Relaxed surfaces of AuNi8Sn4Te8 (P63/mmc)

Miller indices refer to the conventional cell with roughly a = 7.8 Å, c = 16.5 Å. A slab's termination, or an adsorbate's site, needn't be the most stable one. Unless it was free, the lattice is the bulk crystal's, which may come from another functional.

A (0001) slab (4 Au, 32 Ni, 16 Sn and 32 Te atoms), relaxed in RPBE:
84
Lattice="7.9864 0 0 0 13.8329 0 0 0 31.5327" pbc="T T F"
Au 0 0.01 7.416
Te 3.993 2.327 8.919
Te 0 2.377 8.904
Te 1.998 5.768 8.926
Te 5.988 5.768 8.926
Te 0 9.196 8.913
Te 3.993 9.2 8.915
Te 2.045 12.644 8.897
Te 5.942 12.644 8.897
Ni 3.993 0.033 10.114
Ni 2.014 3.472 10.134
Ni 5.973 3.472 10.134
Ni 0 6.911 10.137
Ni 3.993 6.913 10.132
Ni 1.99 10.338 10.118
Ni 5.997 10.338 10.118
Ni 0 13.829 10.223
Sn 3.993 11.512 11.448
Sn 1.991 1.156 11.479
Sn 5.995 1.156 11.479
Sn 0 4.622 11.463
Sn 3.993 4.633 11.48
Sn 2.008 8.051 11.476
Sn 5.978 8.051 11.476
Sn 0 11.517 11.474
Ni 3.993 0.03 12.83
Ni 1.972 10.357 12.837
Ni 6.015 10.357 12.837
Ni 2.029 3.439 12.851
Ni 5.957 3.439 12.851
Ni 3.993 6.915 12.921
Ni 0 6.951 12.858
Ni 0 13.83 12.909
Te 3.993 9.311 14.046
Te 2.073 12.636 14.043
Te 5.914 12.636 14.043
Te 3.993 2.293 14.069
Te 0 2.387 14.054
Te 1.921 5.717 14.056
Te 6.066 5.717 14.056
Te 0 9.232 14.064
Au 0 0.005 15.765
Au 3.993 6.912 15.768
Te 2.072 1.199 17.476
Te 5.914 1.199 17.476
Te 3.993 4.53 17.479
Te 0 4.623 17.464
Te 1.92 8.113 17.49
Te 6.066 8.113 17.49
Te 0 11.438 17.487
Te 3.993 11.517 17.468
Ni 0 0.002 18.612
Ni 3.993 6.919 18.624
Ni 1.964 3.478 18.681
Ni 6.022 3.478 18.681
Ni 0 6.886 18.703
Ni 2.022 10.392 18.696
Ni 5.965 10.392 18.696
Ni 3.993 13.799 18.675
Sn 0 2.283 20.053
Sn 3.993 2.295 20.07
Sn 2.002 5.761 20.054
Sn 5.985 5.761 20.054
Sn 0 9.237 20.084
Sn 3.993 9.232 20.058
Sn 1.985 12.698 20.056
Sn 6.001 12.698 20.056
Ni 3.993 6.92 21.31
Ni 0 0.003 21.4
Ni 3.993 0.005 21.395
Ni 1.98 3.444 21.399
Ni 6.007 3.444 21.399
Ni 0 6.884 21.419
Ni 2.004 10.412 21.415
Ni 5.983 10.412 21.415
Te 1.995 1.148 22.607
Te 5.991 1.148 22.607
Te 3.993 4.539 22.629
Te 0 4.589 22.614
Te 1.948 8.105 22.636
Te 6.038 8.105 22.636
Te 0 11.549 22.618
Te 3.993 11.553 22.62
Au 3.993 6.906 24.117

A (0001) slab with CO2H added as an adsorbate (4 Au, 1 C, 1 H, 32 Ni, 2 O, 16 Sn and 32 Te atoms), relaxed in RPBE with the first 67 atoms held:
88
Lattice="7.9864 0 0 0 13.8329 0 0 0 31.5327" pbc="T T F"
Au 0 0.01 6.166
Te 2.045 12.644 7.647
Te 5.942 12.644 7.647
Te 3.993 2.327 7.669
Te 0 2.377 7.654
Te 1.998 5.768 7.676
Te 5.988 5.768 7.676
Te 0 9.196 7.663
Te 3.993 9.2 7.665
Ni 3.993 0.033 8.864
Ni 2.014 3.472 8.884
Ni 5.973 3.472 8.884
Ni 0 6.911 8.887
Ni 3.993 6.913 8.882
Ni 1.99 10.338 8.868
Ni 5.997 10.338 8.868
Ni 0 13.829 8.973
Sn 1.991 1.156 10.229
Sn 5.995 1.156 10.229
Sn 0 4.622 10.213
Sn 3.993 4.633 10.23
Sn 2.008 8.051 10.226
Sn 5.978 8.051 10.226
Sn 0 11.517 10.224
Sn 3.993 11.512 10.198
Ni 3.993 0.03 11.58
Ni 2.029 3.439 11.601
Ni 5.957 3.439 11.601
Ni 0 6.951 11.608
Ni 1.972 10.357 11.587
Ni 6.015 10.357 11.587
Ni 3.993 6.915 11.671
Ni 0 13.83 11.659
Te 3.993 2.293 12.819
Te 0 2.387 12.804
Te 1.921 5.717 12.806
Te 6.066 5.717 12.806
Te 0 9.232 12.814
Te 3.993 9.311 12.796
Te 2.073 12.636 12.793
Te 5.914 12.636 12.793
Au 0 0.005 14.515
Au 3.993 6.912 14.518
Te 2.072 1.199 16.226
Te 5.914 1.199 16.226
Te 3.993 4.53 16.229
Te 0 4.623 16.214
Te 1.92 8.113 16.24
Te 6.066 8.113 16.24
Te 0 11.438 16.237
Te 3.993 11.517 16.218
Ni 0 0.002 17.362
Ni 1.964 3.478 17.431
Ni 6.022 3.478 17.431
Ni 3.993 6.919 17.374
Ni 2.022 10.392 17.446
Ni 5.965 10.392 17.446
Ni 3.993 13.799 17.425
Ni 0 6.886 17.453
Sn 0 2.283 18.803
Sn 3.993 2.295 18.82
Sn 2.002 5.761 18.804
Sn 5.985 5.761 18.804
Sn 0 9.237 18.834
Sn 3.993 9.232 18.808
Sn 1.985 12.698 18.806
Sn 6.001 12.698 18.806
Ni 3.993 0.009 20.147
Ni 1.978 3.444 20.144
Ni 6.008 3.446 20.146
Ni 0 0.001 20.15
Ni 0 6.885 20.159
Ni 3.991 6.921 20.216
Ni 2.004 10.404 20.158
Ni 5.983 10.407 20.159
Te 3.991 4.541 21.335
Te 1.948 8.107 21.349
Te 6.038 8.108 21.344
Te 1.992 1.146 21.353
Te 5.995 1.147 21.354
Te 0.001 4.592 21.361
Te 0.001 11.549 21.361
Te 3.992 11.554 21.364
Au 4.019 6.881 22.996
C 4.022 6.909 25.066
O 5.274 6.68 25.577
O 3.048 7.102 25.762
H 5.183 6.713 26.556

A (0001) slab with CO2H added as an adsorbate (4 Au, 1 C, 1 H, 32 Ni, 2 O, 16 Sn and 32 Te atoms), relaxed in RPBE with the first 67 atoms held:
88
Lattice="7.9864 0 0 0 13.8329 0 0 0 31.5327" pbc="T T F"
Au 0 0.01 6.166
Te 2.045 12.644 7.647
Te 5.942 12.644 7.647
Te 3.993 2.327 7.669
Te 0 2.377 7.654
Te 1.998 5.768 7.676
Te 5.988 5.768 7.676
Te 0 9.196 7.663
Te 3.993 9.2 7.665
Ni 3.993 0.033 8.864
Ni 2.014 3.472 8.884
Ni 5.973 3.472 8.884
Ni 0 6.911 8.887
Ni 3.993 6.913 8.882
Ni 1.99 10.338 8.868
Ni 5.997 10.338 8.868
Ni 0 13.829 8.973
Sn 1.991 1.156 10.229
Sn 5.995 1.156 10.229
Sn 0 4.622 10.213
Sn 3.993 4.633 10.23
Sn 2.008 8.051 10.226
Sn 5.978 8.051 10.226
Sn 0 11.517 10.224
Sn 3.993 11.512 10.198
Ni 3.993 0.03 11.58
Ni 2.029 3.439 11.601
Ni 5.957 3.439 11.601
Ni 0 6.951 11.608
Ni 1.972 10.357 11.587
Ni 6.015 10.357 11.587
Ni 3.993 6.915 11.671
Ni 0 13.83 11.659
Te 3.993 2.293 12.819
Te 0 2.387 12.804
Te 1.921 5.717 12.806
Te 6.066 5.717 12.806
Te 0 9.232 12.814
Te 3.993 9.311 12.796
Te 2.073 12.636 12.793
Te 5.914 12.636 12.793
Au 0 0.005 14.515
Au 3.993 6.912 14.518
Te 2.072 1.199 16.226
Te 5.914 1.199 16.226
Te 3.993 4.53 16.229
Te 0 4.623 16.214
Te 1.92 8.113 16.24
Te 6.066 8.113 16.24
Te 0 11.438 16.237
Te 3.993 11.517 16.218
Ni 0 0.002 17.362
Ni 1.964 3.478 17.431
Ni 6.022 3.478 17.431
Ni 3.993 6.919 17.374
Ni 2.022 10.392 17.446
Ni 5.965 10.392 17.446
Ni 3.993 13.799 17.425
Ni 0 6.886 17.453
Sn 0 2.283 18.803
Sn 3.993 2.295 18.82
Sn 2.002 5.761 18.804
Sn 5.985 5.761 18.804
Sn 0 9.237 18.834
Sn 3.993 9.232 18.808
Sn 1.985 12.698 18.806
Sn 6.001 12.698 18.806
Ni 3.993 0.007 20.145
Ni 1.979 3.444 20.141
Ni 6.007 3.444 20.142
Ni 0 6.888 20.145
Ni 0 -0.001 20.152
Ni 3.993 6.915 20.234
Ni 2.007 10.41 20.159
Ni 5.98 10.41 20.158
Te 1.924 8.118 21.345
Te 6.062 8.118 21.344
Te 1.992 1.146 21.352
Te 5.994 1.146 21.352
Te 3.993 4.512 21.36
Te 0 4.594 21.356
Te 0 11.546 21.363
Te 3.994 11.557 21.366
Au 3.993 6.86 22.889
O 4.032 9.288 24.67
O 3.995 7.027 25.008
C 4.018 8.283 25.385
H 4.023 8.365 26.496
